Relaxed crystal structures

NiMnS2 (P63mc), relaxed in HSE06:
{"group": "P6_3mc", "cell": {"a": 3.564, "c": 11.62}, "sites": [["S", "2a", 0, 0, 0], ["S", "2b", "1/3", "2/3", 0.2336], ["Ni", "2b", "1/3", "2/3", 0.6168], ["Mn", "2b", "1/3", "2/3", 0.8677]]}

ZnCrS2 (Pm), relaxed in r2SCAN:
{"group": "Pm", "cell": {"a": 6.287, "b": 3.796, "c": 6.714, "beta": 94.65}, "sites": [["Zn", "1a", 0, 0, 0], ["Zn", "1a", 0.4684, 0, 0.6994], ["Cr", "1b", 0.5062, 0.5, 0.2182], ["Cr", "1b", 0.9481, 0.5, 0.4957], ["S", "1a", 0.3698, 0, 0.03], ["S", "1a", 0.8411, 0, 0.675], ["S", "1b", 0.3329, 0.5, 0.5267], ["S", "1b", 0.8672, 0.5, 0.1473]]}

MnVS2 (P63mc), relaxed in r2SCAN:
{"group": "P6_3mc", "cell": {"a": 3.613, "c": 11.714}, "sites": [["S", "2a", 0, 0, 0], ["S", "2b", "1/3", "2/3", 0.2437], ["V", "2b", "1/3", "2/3", 0.6249], ["Mn", "2b", "1/3", "2/3", 0.8729]]}

NiMnS2 (Pmma), relaxed in r2SCAN:
{"group": "Pmma", "cell": {"a": 5.787, "b": 3.53, "c": 6.066}, "sites": [["Ni", "2a", 0, 0, 0], ["Mn", "2d", 0, 0.5, 0.5], ["S", "2e", 0.25, 0, 0.3221], ["S", "2f", 0.25, 0.5, 0.8438]]}

NiMnS2 (I-42d), relaxed in r2SCAN:
{"group": "I-42d", "cell": {"a": 5.292, "c": 10.578}, "sites": [["Ni", "4a", 0, 0, 0], ["Mn", "4b", 0, 0, 0.5], ["S", "8d", 0.2285, 0.25, 0.125]]}
